Relaxed surfaces of Sr7Mn4O15 (P21/c)

Miller indices refer to the conventional cell with roughly a = 6.8 Å, b = 9.6 Å, c = 10.4 Å, beta = 91.9°. A slab's termination, or an adsorbate's site, needn't be the most stable one. Unless it was free, the lattice is the bulk crystal's, which may come from another functional.

A (12-2) slab (32 Mn, 120 O and 56 Sr atoms), relaxed in r2SCAN+U:
208
Lattice="14.1569 0 0 -6.872 15.2181 0 0 0 28.6481" pbc="T T F"
O -1.336 8.264 7.889
O 1.995 9.218 7.853
O 1.425 13.326 7.945
O 3.598 2.632 8.057
O -2.191 5.726 8.08
O 9.455 0.823 8.303
Mn 0.291 9.057 8.26
Mn -2.847 7.294 8.367
O 9.537 6.606 8.728
O -3.844 9.054 8.828
Sr 1.271 2.678 8.923
O -0.104 10.659 8.863
Sr -0.873 12.953 8.913
O 6.163 14.229 8.939
O 5.863 3.85 9.012
Mn 4.103 3.964 9.085
O 2.279 4.894 9.093
Mn 1.91 14.572 9.068
O 6.905 0.038 9.184
Sr 2.266 11.454 9.205
Sr 7.742 2.262 9.297
Sr 2.827 7.387 9.275
Sr 11.596 0.844 9.389
O -1.042 3.385 9.403
O 3.603 13.725 9.538
O -3.689 13.782 9.539
Sr 4.482 0.853 9.695
Sr -0.306 5.824 9.668
Sr 7.203 5.942 9.707
O 0.512 8.172 9.78
Sr 5.891 9.829 9.83
Sr -4.797 11.161 9.81
Sr 10.732 4.682 10.049
O 7.78 8.407 9.978
Mn 5.328 13.05 9.958
Mn 9.571 7.946 10.095
O 6.936 11.978 10.111
O -2.609 7.215 10.186
Sr -1.82 9.548 10.281
O 4.308 5.54 10.465
Sr -6.105 14.361 10.492
O 3.519 3.056 10.567
O 4.324 11.488 10.677
O 0.93 13.247 10.65
O 0.056 1.432 10.845
O 3.71 8.91 10.83
O -2.455 11.765 10.812
O 8.857 0.434 10.863
O 8.28 4.077 10.903
Mn 2.605 4.791 11.007
O -1.503 14.233 11.079
Mn 0.243 14.992 11.129
Mn -0.716 3.068 11.159
O 0.998 3.861 11.182
Mn -3.131 13.4 11.261
O 6.361 1.51 11.408
O 1.875 6.401 11.436
O 9.263 6.542 11.376
O 11.671 2.466 11.459
O 9.921 9.19 11.481
O 5.466 13.872 11.53
O -1.475 4.854 11.752
O -4.829 12.637 11.822
O -3.97 15.113 11.907
Sr 5.583 3.727 12.059
Sr 1.2 8.635 12.138
Mn 4.009 10.253 12.087
Sr 2.943 13.459 12.145
O 2.13 10.931 12.222
O 6.801 6.028 12.272
O 5.778 9.743 12.266
Mn 8.534 5.188 12.395
Sr 7.776 8.357 12.567
O -1.1 9.657 12.594
Sr -0.313 12.195 12.638
O 10.189 4.445 12.697
Sr 4.331 6.975 12.654
Sr 8.911 1.94 12.768
Sr 1.877 1.983 12.847
O 3.056 4.476 12.779
Sr -2.788 6.907 12.761
Sr 6.822 12.063 12.775
O 0.455 14.699 12.943
Sr 12.572 0.571 12.958
Mn 11.846 3.702 13.06
O -0.573 2.889 13.2
O -2.748 13.214 13.239
O -6.357 14.52 13.164
Sr -3.579 10.752 13.267
Mn -4.608 13.947 13.316
Sr 5.002 0.357 13.373
Sr 0.603 5.229 13.539
O 3.383 9.108 13.534
O 4.183 11.559 13.59
O 7.643 4.036 13.656
O 8.736 6.357 14.011
O -0.267 7.491 13.978
O 3.426 15.058 14.001
O 11.072 2.4 14.115
O 4.374 2.592 14.133
Mn 2.469 10.801 14.09
O 5.158 5.165 14.225
O 8.095 10.121 14.206
Mn 6.918 5.775 14.312
Mn -0.853 9.212 14.339
O -2.03 4.866 14.445
O 0.907 9.823 14.426
O 1.692 12.395 14.52
O -5.006 12.587 14.537
Mn 3.597 4.186 14.56
O -2.671 8.63 14.64
O 6.333 7.496 14.674
O -4.232 15.147 14.651
O -1.578 10.951 14.996
O 1.882 3.428 15.061
O 2.682 5.879 15.118
Sr 5.462 9.759 15.11
Mn 10.674 1.04 15.335
Sr 1.064 14.63 15.277
O 8.814 1.774 15.412
Sr 9.645 4.235 15.383
O 12.422 0.467 15.487
O 6.638 12.099 15.451
Mn 8.376 11.285 15.591
O 5.61 0.288 15.708
Sr -6.507 14.417 15.692
Sr 4.188 13.005 15.802
Sr -0.757 2.924 15.874
Sr 8.852 8.081 15.889
O 3.01 10.51 15.872
Sr -2.845 13.048 15.881
Sr 6.378 2.793 16.009
Sr 1.734 8.012 15.995
O -4.124 10.542 15.954
O 7.165 5.329 16.058
Sr -1.71 6.63 16.084
Mn -2.469 9.799 16.256
O 3.936 4.057 16.43
O 0.287 5.244 16.385
O -0.735 8.96 16.38
Sr 3.122 1.528 16.505
Sr 4.865 6.353 16.512
Mn 2.056 4.735 16.563
Sr 0.482 11.26 16.591
O 3.163 15.093 16.744
O 10.895 2.351 16.829
O 7.54 10.134 16.899
O 0.599 1.115 17.122
O 10.301 5.797 17.171
O 4.192 8.587 17.216
O -5.606 12.522 17.192
O -0.296 13.478 17.243
O -3.197 8.444 17.275
Mn 9.196 1.587 17.39
O 5.066 11.128 17.468
Mn 6.781 11.919 17.492
Mn -1.05 15.214 17.522
O 7.569 0.753 17.572
Mn 3.461 10.196 17.643
O -2.215 10.91 17.748
O 8.52 3.222 17.841
O 2.355 6.078 17.822
O 6.01 13.556 17.807
O -2.791 14.554 17.788
O 5.135 1.741 18
O 1.741 3.499 17.974
O 2.546 11.931 18.084
Sr 12.171 0.626 18.158
O 1.758 9.447 18.186
Sr 7.885 5.439 18.369
O -0.871 3.009 18.54
O 8.674 7.772 18.465
Mn 10.651 7.041 18.556
Sr 9.49 10.306 18.601
Mn 0.738 1.938 18.693
O -1.715 6.58 18.674
Sr 10.862 3.827 18.84
Sr 0.174 5.158 18.82
O 5.554 6.814 18.871
Sr -1.138 9.045 18.943
Sr 6.371 9.163 18.982
Sr 1.584 14.134 18.955
O 9.754 1.205 19.112
O 2.463 1.262 19.112
O 7.107 11.602 19.248
Sr -5.531 14.144 19.26
Sr 3.801 3.534 19.442
Sr 3.239 7.6 19.375
Sr -1.676 12.726 19.352
O -0.84 14.95 19.467
Mn 4.156 0.416 19.582
O 3.786 10.094 19.558
Mn 1.962 11.023 19.566
O 0.202 11.137 19.639
O -0.097 0.759 19.712
Sr 6.939 2.034 19.737
Sr 4.795 12.31 19.727
O 6.171 4.328 19.791
O 9.908 5.933 19.823
O -3.473 8.381 19.923
Mn 8.912 7.693 20.284
O -3.39 14.165 20.348
Mn 5.774 5.93 20.392
O 8.257 9.262 20.571
O 2.467 12.355 20.594
O 4.64 1.662 20.705
O 4.07 5.77 20.798
O 7.4 6.725 20.763

A (100) slab (16 Mn, 60 O and 28 Sr atoms), relaxed in r2SCAN+U:
104
Lattice="9.6292 0 0 0 10.3777 0 0 0 29.3617" pbc="T T F"
O 2.065 2.879 7.855
O 2.749 8.067 7.855
Sr 1.902 0.177 7.973
Sr 2.912 5.366 7.973
O 3.962 1.013 9.016
O 4.499 3.77 8.972
O 0.853 6.202 9.016
O 0.316 8.959 8.972
Sr 0.021 3.6 9.226
Sr 4.793 8.789 9.226
Mn 3.105 2.71 9.385
Mn 1.709 7.899 9.385
O 1.652 1.446 10.135
O 7.303 4.416 10.058
O 3.163 6.635 10.135
O 7.141 9.605 10.058
Sr 6.163 1.89 10.213
O 2.158 4.129 10.161
Sr 8.281 7.079 10.213
O 2.657 9.318 10.161
Mn 3.199 0.588 10.838
Mn 1.616 5.777 10.838
O 3.844 2.332 11.249
Sr 4.87 4.994 11.182
O 0.97 7.521 11.249
Sr 9.573 10.183 11.182
O 8.683 2.435 11.266
O 9.59 5.023 11.282
O 5.761 7.624 11.266
O 4.853 10.211 11.282
Mn 7.994 4.172 11.73
Mn 6.45 9.36 11.73
O 7.067 0.588 12.401
Sr 1.448 2.878 12.356
O 6.488 3.209 12.416
O 7.376 5.776 12.401
Sr 3.367 8.067 12.356
O 7.956 8.398 12.416
O 2.529 0.271 12.498
O 2.286 5.46 12.498
Mn 8.004 2.014 13.125
Mn 6.44 7.203 13.125
Sr 4.827 1.385 13.475
Sr 9.617 6.574 13.475
O 9.465 1.02 13.573
O 8.802 3.706 13.555
O 4.979 6.209 13.573
O 5.642 8.895 13.555
O 2.374 2.706 14.606
Sr 6.574 4.483 14.613
O 2.441 7.895 14.606
Sr 7.87 9.672 14.613
Sr 1.76 0.045 14.749
Sr 3.055 5.234 14.749
O 7.189 1.822 14.757
O 7.255 7.011 14.757
O 3.988 0.823 15.808
O 4.65 3.509 15.791
O 0.827 6.012 15.808
O 0.165 8.698 15.791
Sr 0.011 3.142 15.887
Sr 4.803 8.33 15.887
Mn 3.189 2.514 16.238
Mn 1.626 7.703 16.238
O 1.673 1.319 16.947
O 7.344 4.257 16.864
O 3.141 6.508 16.947
O 7.1 9.446 16.864
Sr 6.262 1.65 17.006
O 2.251 3.94 16.961
Sr 8.181 6.839 17.006
O 2.563 9.129 16.961
Mn 3.179 0.357 17.633
Mn 1.635 5.545 17.633
O 3.868 2.094 18.097
O 8.659 2.197 18.113
O 0.038 4.695 18.08
O 0.947 7.283 18.097
O 5.785 7.385 18.113
O 4.776 9.884 18.08
Sr 4.758 4.723 18.181
Sr 0.057 9.912 18.181
Mn 8.013 3.94 18.524
Mn 6.431 9.129 18.524
O 6.973 0.399 19.202
Sr 1.348 2.638 19.15
O 6.466 3.082 19.227
O 7.471 5.588 19.202
Sr 3.466 7.827 19.15
O 7.978 8.271 19.227
O 2.488 0.11 19.304
O 2.326 5.299 19.304
Mn 7.92 1.818 19.978
Mn 6.524 7.007 19.978
Sr 4.836 0.928 20.136
Sr 9.608 6.117 20.136
O 8.776 3.516 20.346
O 5.667 8.705 20.346
O 9.313 0.759 20.391
O 5.13 5.948 20.391
Sr 6.716 4.352 21.389
Sr 7.727 9.541 21.389
O 6.88 1.65 21.508
O 7.564 6.839 21.508

A (011) slab (16 Mn, 60 O and 28 Sr atoms), relaxed in r2SCAN+U with the first 40 atoms held:
104
Lattice="6.8208 0 0 0.3347 14.153 0 0 0 29.2535" pbc="T T F"
Mn 6.112 3.275 11.92
Sr 3.409 12.147 12.198
O 0.928 3.991 12.292
O 1.221 10.668 12.396
O 6.523 1.539 12.675
Sr 3.244 4.546 12.685
Sr 5.736 9.31 12.672
O 4.378 6.846 12.751
O 4.211 0.011 13.011
Mn 4.661 1.741 13.387
O 3.503 9.87 13.505
O 5.383 3.643 13.661
Sr 6.653 6.026 13.754
O 1.104 8.41 13.846
Sr 6.821 13.103 13.754
O 2.983 2.182 14.002
Mn 1.825 10.312 14.12
O 2.275 12.042 14.496
Sr 0.75 2.742 14.835
O 2.108 5.207 14.757
Sr 3.242 7.506 14.822
O 6.784 10.514 14.833
O 5.265 1.385 15.111
O 5.558 8.061 15.215
Sr 3.411 14.058 15.309
Mn 0.374 8.777 15.588
O 0.761 0.256 15.891
O 2.171 9.646 15.888
Sr 4.344 3.517 16.117
Sr 4.511 10.56 16.08
O 5.55 13.018 16.137
O 6.617 4.758 16.256
O 1.054 7.199 16.283
Mn 1.658 5.454 16.51
Mn 5.945 0.574 16.633
Sr 0.917 11.78 16.948
O 2.004 3.642 17.042
O 3.336 6.034 16.996
O 6.486 2.225 17.282
O 6.653 9.302 17.282
Sr 3.214 0.746 7.772
O 2.631 12.426 7.751
O 6.623 3.884 7.978
O 5.535 9.151 8.034
Sr 1.02 10.377 7.983
O 5.384 1.596 8.33
Sr 3.572 7.525 8.314
Mn 0.306 2.324 8.571
O 2.19 2.851 8.698
O 1.231 8.013 8.817
O 1.059 0.507 8.932
Sr 4.445 3.777 9.148
O 5.562 6.53 9.1
Sr 4.659 11.206 9.228
O 6.942 12.257 9.197
Mn 1.973 12.98 9.358
Mn 6.29 8.239 9.493
Sr 0.835 5.219 9.791
O 3.656 13.609 9.904
O 2.322 11.153 10.042
O 6.816 2.607 10.309
O 3.178 6.007 10.345
O 6.811 9.827 10.269
O 4.487 8.42 10.423
Sr 5.601 0.262 10.489
Mn 0.547 11.476 10.899
Mn 4.869 6.602 10.959
O 5.451 4.837 11.178
O 6.691 7.288 11.232
Sr 2.006 1.446 11.287
O 1.26 13.195 11.324
Sr 2.124 8.531 11.386
O 4.328 2.417 11.599
O 5.71 11.797 11.617
O 4.147 0.822 17.531
Sr 5.578 6.846 17.564
O 3.133 12.593 17.635
Mn 0.194 3.86 17.922
Mn 4.821 13.154 18.066
O 5.424 11.415 18.325
O 6.699 13.843 18.296
O 0.929 5.59 18.434
Sr 1.803 0.912 18.482
O 5.331 4.184 18.646
Sr 1.909 8.114 18.576
O 4.348 8.946 18.618
Mn 6.163 9.797 19.027
Sr 3.058 4.605 19.295
O 0.967 10.655 19.312
O 0.749 3.17 19.504
Sr 5.321 1.691 19.663
O 6.509 8.055 19.703
Sr 3.304 11.109 19.848
O 4.48 13.432 19.839
O 4.326 6.529 20.189
Mn 4.574 8.317 20.334
O 3.082 2.343 20.529
Sr 6.608 12.487 20.498
Sr 6.491 5.402 20.575
O 5.392 10.142 20.681
O 2.996 8.791 20.829
O 0.634 0.741 20.877
Mn 1.444 2.304 21.206
O 0.786 3.557 22.097

A (001) slab (8 Mn, 30 O and 14 Sr atoms), relaxed in r2SCAN+U with the first 21 atoms held:
52
Lattice="6.8208 0 0 0 9.6292 0 0 0 26.5952" pbc="T T F"
Mn 0.374 8.03 11.257
O 5.558 7.27 11.528
Sr 3.242 6.605 11.667
O 6.653 0 12.025
Sr 6.653 4.815 12.025
Sr 3.244 3.025 12.383
O 0.928 2.359 12.522
Mn 6.112 1.599 12.794
O 1.054 7.466 12.886
O 4.315 0.788 13.226
O 2.108 4.992 13.308
O 5.383 3.125 13.709
Sr 1.975 0.025 13.765
Sr 5.569 8.188 14.069
O 3.336 7.196 14.225
Mn 1.658 6.445 14.32
O 6.523 0.971 14.58
O 6.617 5.785 14.657
Mn 4.661 1.63 14.917
O 2.983 2.382 15.012
Sr 0.75 3.373 15.168
O 1.095 6.718 7.785
O 4.458 4.159 8.198
Sr 2.168 4.615 8.651
Sr 5.664 6.211 8.83
O 3.417 7.222 9.076
Mn 1.69 7.656 9.116
O 6.771 8.616 9.481
O 6.722 3.817 9.572
Mn 4.864 3.344 9.708
O 3.165 2.417 9.819
Sr 0.92 1.46 10.142
O 1.092 6.457 10.377
Sr 4.475 9.528 10.397
O 4.387 4.651 10.848
O 2.138 8.838 10.784
O 5.438 2.064 11.092
Sr 4.227 4.82 15.335
O 0.969 7.849 15.53
O 4.249 0.189 15.908
O 1.957 5.582 16.015
O 5.1 2.785 16.385
Mn 0.118 6.313 16.368
O 5.513 7.273 16.712
Sr 3.134 7.801 16.861
O 6.371 4.863 17.284
Sr 6.627 9.625 17.341
O 0.804 2.392 17.408
Sr 3.077 1.622 17.729
Mn 6.098 3.076 17.841
O 1.952 9.291 18.058
O 5.329 1.918 18.832

A (12-2) slab (32 Mn, 120 O and 56 Sr atoms), relaxed in r2SCAN+U with the first 82 atoms held:
208
Lattice="14.1569 0 0 -6.872 15.2181 0 0 0 28.6481" pbc="T T F"
O -3.997 15.068 11.897
Sr 5.617 3.72 11.972
Sr 1.238 8.598 12.125
Mn 4.009 10.238 12.191
Sr 2.939 13.465 12.246
O 6.803 6.06 12.281
O 5.749 9.701 12.335
O 2.09 10.964 12.262
Mn 8.529 5.22 12.401
Sr 7.792 8.36 12.55
O -1.088 9.585 12.568
O 3.114 4.474 12.743
O 10.192 4.474 12.743
Sr -2.724 6.938 12.718
Sr 4.32 6.955 12.685
Sr -0.322 12.083 12.743
Sr 6.756 12.083 12.743
Sr 1.907 1.993 12.801
Sr 8.951 2.009 12.768
Sr 12.592 0.588 12.936
O 0.443 14.58 12.918
Mn 11.855 3.728 13.085
O -0.576 2.888 13.205
Sr -3.584 10.7 13.24
O -2.735 13.201 13.224
O -6.394 14.465 13.151
Mn -4.654 13.928 13.295
Sr 4.989 0.349 13.361
Sr 0.61 5.227 13.514
O 3.352 9.098 13.589
O 7.657 4.06 13.685
O 4.167 11.561 13.688
O 8.721 6.404 14.024
O -0.232 7.477 13.992
O 3.446 15.069 14.025
O 11.061 2.403 14.11
O 4.38 2.571 14.08
O 8.088 10.149 14.144
Mn 2.441 10.81 14.147
O 5.187 5.136 14.218
Mn 6.918 5.813 14.316
Mn -0.852 9.176 14.332
O 0.879 9.853 14.431
Mn 3.625 4.178 14.501
O -2.022 4.84 14.505
O -4.995 12.586 14.539
O -2.655 8.585 14.624
O 1.686 12.418 14.568
O -4.252 15.138 14.623
O 6.297 7.512 14.657
O 1.899 3.428 14.96
O -1.591 10.929 14.963
O 2.714 5.891 15.059
Sr 5.456 9.761 15.134
Sr 1.077 14.64 15.287
Mn 10.72 1.061 15.353
O 8.801 1.787 15.424
Sr 9.65 4.289 15.408
O 6.641 12.101 15.443
O 12.46 0.524 15.497
Mn 8.367 11.261 15.563
O 5.623 0.408 15.73
Sr 7.631 14.401 15.712
Sr 4.159 12.996 15.847
Sr -0.69 2.906 15.905
Sr 6.388 2.906 15.905
Sr 8.79 8.05 15.93
O -4.126 10.515 15.905
O 2.952 10.515 15.905
Sr -2.885 12.98 15.88
Sr 1.746 8.034 15.963
O 7.154 5.404 16.08
Sr -1.726 6.629 16.098
Mn -2.463 9.769 16.247
O 0.317 5.288 16.314
Sr 3.127 1.524 16.402
O 3.976 4.025 16.386
O -0.737 8.929 16.367
Mn 2.057 4.751 16.457
Sr 4.828 6.39 16.523
Sr 0.449 11.269 16.677
O 3.19 15.139 16.751
O -1.242 8.214 7.856
O 2.019 9.326 7.872
O 3.521 2.593 8.02
O -2.16 5.709 8.054
Mn 0.33 9.108 8.241
Mn -2.787 7.288 8.346
O 9.571 0.819 8.45
O 9.595 6.65 8.716
O 5.382 7.609 8.762
O -3.727 9.059 8.841
O -0.104 10.759 8.76
Sr 1.239 2.687 8.913
O 6.135 14.195 8.894
Sr -1.097 12.888 9.024
O 5.775 3.556 9.147
Mn 4.042 3.895 9.099
O 2.269 4.869 9.086
Sr 3.145 7.37 9.106
O 0.168 15.207 9.132
Sr 7.777 2.332 9.339
Mn 2.049 14.673 9.342
Sr 11.823 0.949 9.418
O -1.071 3.389 9.408
O 3.492 13.586 9.402
Sr 7.023 6.227 9.472
O -3.613 13.789 9.52
Sr 4.532 0.916 9.607
Sr -0.229 5.899 9.62
Sr 2.265 11.147 9.619
Sr 5.812 9.64 9.741
O 0.512 8.32 9.811
Sr -4.901 10.977 9.857
O 7.984 8.634 10.047
Mn 5.341 13.013 9.955
Sr 10.723 4.734 10.052
Mn 9.667 7.946 10.113
O -2.521 7.182 10.166
O 6.922 12.046 10.156
Sr -1.762 9.532 10.266
Sr -6.074 14.341 10.42
O 4.282 5.388 10.502
O 0.989 13.244 10.485
O 3.426 2.952 10.551
O -0.005 1.408 10.816
O 4.38 11.53 10.804
O -2.411 11.769 10.824
O 8.918 0.344 10.924
O 3.534 9.037 10.897
O 8.284 4.042 10.963
Mn 2.592 4.776 10.996
O -1.495 14.263 11.049
Mn 0.212 14.931 11.131
Mn -0.73 3.092 11.169
O 0.967 3.843 11.189
Mn -3.142 13.387 11.272
O 6.446 1.444 11.418
O 1.882 6.377 11.428
O 9.293 6.546 11.374
O 5.362 13.978 11.447
O 11.644 2.483 11.473
O -4.074 9.127 11.529
O -1.463 4.86 11.77
O -4.816 12.617 11.789
O 10.882 2.371 16.859
O 7.529 10.129 16.878
O 10.139 5.862 17.119
O 0.704 1.011 17.201
O 4.184 8.612 17.22
O -5.579 12.506 17.175
O -0.38 13.545 17.23
O -3.227 8.442 17.274
Mn 9.207 1.602 17.376
Mn 5.854 0.058 17.517
O 5.099 11.146 17.459
Mn 6.796 11.897 17.479
O 7.561 0.726 17.599
Mn 3.474 10.213 17.652
O -2.218 10.946 17.685
O -2.853 14.645 17.724
O 8.476 3.219 17.824
O 1.686 3.459 17.844
O 2.531 5.952 17.751
O 6.071 13.581 17.833
O 1.784 9.601 18.146
O 2.64 12.037 18.097
Sr 12.14 0.647 18.228
O 5.077 1.745 18.163
Sr 7.827 5.457 18.382
O -0.856 2.943 18.492
Mn 10.556 7.043 18.535
O 8.587 7.807 18.481
O -1.918 6.354 18.601
Sr 9.5 10.254 18.596
Mn 0.725 1.976 18.694
Sr 10.967 4.012 18.791
O 5.553 6.666 18.837
Sr 0.254 5.348 18.907
Sr 3.801 3.842 19.03
Sr 6.295 9.088 19.029
Sr 1.533 14.072 19.041
O 9.679 1.199 19.129
O 2.574 1.403 19.247
Sr -0.958 8.761 19.176
O 7.137 11.6 19.24
Sr -5.758 14.039 19.23
Mn 4.017 0.316 19.306
Sr -1.712 12.657 19.309
Sr 2.92 7.619 19.542
Mn 2.024 11.094 19.549
O 0.292 11.434 19.501
O -0.974 15 19.516
Sr 7.163 2.101 19.625
O 3.797 10.12 19.562
Sr 4.827 12.302 19.735
O -0.069 0.793 19.754
O 9.793 5.93 19.807
O 6.17 4.229 19.891
O 0.684 7.379 19.886
O -3.529 8.338 19.932
O -3.506 14.169 20.199
Mn 8.853 7.701 20.302
Mn 5.736 5.88 20.407
O 8.227 9.281 20.594
O 2.545 12.396 20.628
O 4.047 5.663 20.777
O 7.307 6.776 20.791

A (120) slab (24 Mn, 90 O and 42 Sr atoms), relaxed in r2SCAN+U with the first 60 atoms held:
156
Lattice="10.3777 0 0 -0.4399 16.6919 0 0 0 28.4011" pbc="T T F"
Mn 9.152 7.859 11.872
Sr 2.891 0.014 12.032
O 6.253 13.909 12.119
O 8.662 9.783 12.237
O 0.616 12.505 12.231
O 3.025 8.378 12.349
Sr 6.827 5.582 12.436
Mn 0.126 14.429 12.597
Mn 6.984 8.97 12.694
O 3.32 12.139 12.72
O 0.381 8.131 12.755
O 4.99 16.252 12.836
Sr 3.08 3.802 12.913
O -0.198 16.196 12.914
O 8.729 3.588 13.01
Sr 8.048 12.119 12.954
Mn 3.963 6.926 13.192
O 5.57 7.849 13.154
O 2.191 6.181 13.435
O 1.898 14.449 13.38
O 6.025 3.25 13.518
O 8.214 7.55 13.522
Sr 7.64 15.591 13.61
Sr 0.028 1.775 13.704
Sr 4.281 10.101 13.689
Mn 1.795 8.073 13.964
O 2.663 1.261 14.127
O 7.852 1.29 14.085
O 4.749 5.582 14.201
Sr 9.938 5.582 14.201
Sr 4.529 13.928 14.201
O 9.718 13.928 14.201
O 1.646 9.874 14.316
O 6.835 9.904 14.274
Mn 7.703 3.091 14.437
Sr 5.217 1.063 14.712
Sr 9.47 9.389 14.697
Sr 1.418 12.265 14.791
O 1.284 3.614 14.879
O 3.473 7.914 14.883
O 7.306 4.983 14.966
O 7.16 13.407 15.021
O 3.928 3.315 15.247
Mn 5.535 4.238 15.209
O 0.769 7.576 15.391
Sr 1.01 15.737 15.448
Sr 6.418 7.362 15.488
O 9.256 11.66 15.487
O 9.117 3.033 15.647
O 4.068 11.604 15.565
Mn 2.514 2.195 15.707
O 5.738 15.717 15.681
Mn 8.932 13.428 15.804
Sr 2.671 5.582 15.965
O 6.473 2.786 16.052
O 0.836 1.381 16.164
O 8.442 15.351 16.17
O 2.805 13.947 16.282
Sr 6.607 11.151 16.369
Mn 0.346 3.305 16.529
O 4.536 0.173 7.76
O 9.382 8.749 7.881
O 6.482 4.982 8.206
Sr 6.97 0.016 8.552
O 3.152 2.742 8.551
O 8.956 4.342 8.62
Sr 8.276 6.527 8.706
O 5.828 2.292 8.922
Mn 7.389 3.532 8.919
Mn 0.387 8.975 8.944
Mn 4.224 1.326 9.05
O 8.545 14.855 9.12
Sr 3.09 15.095 9.064
Sr 4.565 4.435 9.49
O 2.155 8.647 9.518
O 2.464 0.617 9.62
O 8.373 1.884 9.632
O 0.035 10.576 9.58
O 5.802 14.429 9.605
Sr 8.053 10.078 9.805
Sr -0.209 12.983 9.759
O 2.468 12.5 10.143
Mn 2.23 2.481 10.151
O 9.985 7.959 10.176
O 7.66 12.387 10.2
O 5.052 0.07 10.29
Sr 10.063 0.038 10.388
O 1.898 4.257 10.478
Sr 4.584 8.281 10.527
Mn 7.495 14.239 10.46
O 7 4.1 10.58
Sr 4.998 12.322 10.7
Sr 9.701 3.746 10.769
O 3.805 2.414 11.043
Sr 1.554 6.611 10.994
O 7.374 7.88 11.035
O 1.075 14.74 10.953
O 7.11 16.088 11.067
O 3.723 14.473 11.336
Mn 5.351 15.388 11.291
O 0.98 1.974 11.423
Sr 6.582 1.806 11.46
O 4.255 6.095 11.531
O 5.901 10.109 11.622
Sr 1.482 10.308 11.558
O 9.438 6.074 11.696
O 8.913 14.144 11.7
Mn 2.295 13.357 11.75
O 0.06 5.091 16.705
O 0.145 13.712 16.701
Mn 6.763 14.5 16.651
Sr 8.015 0.856 16.843
O 3.597 1.055 16.779
O 5.243 5.069 16.87
Sr 2.916 9.358 16.941
O 8.518 9.19 16.978
Mn 3.707 12.468 17.11
O 5.335 13.384 17.065
O 1.948 11.768 17.334
O 2.124 3.284 17.366
Sr 7.944 4.553 17.408
O 5.693 8.751 17.358
O 7.983 13.116 17.448
Sr 10.174 7.418 17.632
Sr 4.06 15.534 17.701
O 2.498 7.065 17.821
Sr 4.914 2.884 17.874
O 7.6 6.907 17.923
Mn 1.563 13.617 17.941
Sr 9.813 11.127 18.013
O 4.446 11.095 18.111
O 9.891 3.206 18.225
Mn 7.268 8.683 18.25
O 1.398 15.47 18.201
O 6.59 15.356 18.258
Sr 1.445 1.086 18.596
Sr 9.267 14.873 18.642
O 9.463 0.588 18.821
O 1.125 9.28 18.769
O 7.034 10.547 18.781
O 3.256 13.428 18.796
O 7.343 2.517 18.883
Sr 4.933 6.73 18.911
Sr 5.968 12.761 19.338
O 0.513 13.001 19.281
Mn 5.274 9.839 19.351
Mn 9.111 2.189 19.457
Mn 2.109 7.633 19.482
O 3.67 8.872 19.479
Sr 1.222 4.637 19.695
O 0.542 6.823 19.782
O 6.345 8.423 19.85
Sr 2.528 11.148 19.849
O 3.016 6.182 20.195
O 0.115 2.416 20.521
O 4.962 10.991 20.641
